Relaxed surfaces of Mg2IrLi3 (R-3m)

Miller indices refer to the conventional cell with roughly a = 5.0 Å, c = 13.3 Å. A slab's termination, or an adsorbate's site, needn't be the most stable one. Unless it was free, the lattice is the bulk crystal's, which may come from another functional.

A (0001) slab (4 Ir, 12 Li and 8 Mg atoms), relaxed in RPBE:
24
Lattice="5.0613 0 0 0 8.7665 0 0 0 23.2742" pbc="T T F"
Li 0.236 6.113 7.142
Li 2.854 0.154 7.19
Li 0.947 2.378 7.267
Mg 2.676 4.388 8.821
Mg 0.173 8.761 8.963
Ir 2.574 1.496 9.372
Ir 0.117 5.839 9.554
Mg 2.67 7.271 9.723
Mg 0.082 2.958 9.837
Li 1.37 0.712 11.643
Li 3.9 0.749 11.631
Li 2.608 2.929 11.569
Li 1.41 5.144 11.629
Li 3.941 5.084 11.646
Li 0.078 7.299 11.705
Mg 2.613 7.269 13.438
Mg 0.139 2.957 13.551
Ir 2.648 4.388 13.72
Ir 0.043 8.731 13.902
Mg 2.703 1.466 14.311
Mg 0.145 5.839 14.453
Li 3.478 7.849 16.007
Li 0.323 1.308 16.084
Li 2.767 4.115 16.133

A (0001) slab with C added as an adsorbate (1 C, 4 Ir, 12 Li and 8 Mg atoms), relaxed in RPBE with the first 15 atoms held:
25
Lattice="5.0613 0 0 0 8.7665 0 0 0 23.2742" pbc="T T F"
Li 2.854 0.154 5.94
Li 0.236 6.113 5.892
Li 0.947 2.378 6.017
Mg 2.676 4.388 7.571
Mg 0.173 8.761 7.713
Ir 2.574 1.496 8.122
Ir 0.117 5.839 8.304
Mg 2.67 7.271 8.473
Mg 0.082 2.958 8.587
Li 2.608 2.929 10.319
Li 1.37 0.712 10.393
Li 3.9 0.749 10.381
Li 1.41 5.144 10.379
Li 3.941 5.084 10.396
Li 0.078 7.299 10.455
Mg 2.66 7.325 11.836
Mg 0.257 2.592 12.567
C 2.92 3.079 12.619
Ir 0.297 8.534 12.636
Ir 2.261 4.778 12.691
Mg 2.832 0.945 13.263
Mg 4.846 5.88 13.273
Li 2.215 6.995 14.522
Li 2.725 3.522 14.824
Li 0.145 0.391 15.038

A (0001) slab with C added as an adsorbate (1 C, 4 Ir, 12 Li and 8 Mg atoms), relaxed in RPBE with the first 15 atoms held:
25
Lattice="5.0613 0 0 0 8.7665 0 0 0 23.2742" pbc="T T F"
Li 2.854 0.154 5.94
Li 0.236 6.113 5.892
Li 0.947 2.378 6.017
Mg 2.676 4.388 7.571
Mg 0.173 8.761 7.713
Ir 2.574 1.496 8.122
Ir 0.117 5.839 8.304
Mg 2.67 7.271 8.473
Mg 0.082 2.958 8.587
Li 2.608 2.929 10.319
Li 1.37 0.712 10.393
Li 3.9 0.749 10.381
Li 1.41 5.144 10.379
Li 3.941 5.084 10.396
Li 0.078 7.299 10.455
Mg 2.629 7.413 12.145
Mg 0.106 2.92 12.391
Ir 0.097 0.02 12.57
Ir 2.644 4.292 12.628
Mg 2.636 1.416 13.14
Mg 0.096 6.119 13.372
C 2.629 5.758 13.75
Li 2.631 7.514 14.848
Li 0.099 0.669 14.956
Li 2.613 3.967 15.096

A (0001) slab (4 Ir, 12 Li and 8 Mg atoms), relaxed in RPBE with the first 15 atoms held:
24
Lattice="5.0613 0 0 0 8.7665 0 0 0 23.2742" pbc="T T F"
Li 2.854 0.154 5.94
Li 0.236 6.113 5.892
Li 0.947 2.378 6.017
Mg 2.676 4.388 7.571
Mg 0.173 8.761 7.713
Ir 2.574 1.496 8.122
Ir 0.117 5.839 8.304
Mg 2.67 7.271 8.473
Mg 0.082 2.958 8.587
Li 2.608 2.929 10.319
Li 1.37 0.712 10.393
Li 3.9 0.749 10.381
Li 1.41 5.144 10.379
Li 3.941 5.084 10.396
Li 0.078 7.299 10.455
Mg 2.615 7.263 12.161
Mg 0.134 2.954 12.326
Ir 2.645 4.39 12.476
Ir 0.04 8.713 12.649
Mg 2.694 1.448 13.064
Mg 0.15 5.846 13.207
Li 3.395 7.811 14.738
Li 0.306 1.224 14.852
Li 2.82 4.059 14.88
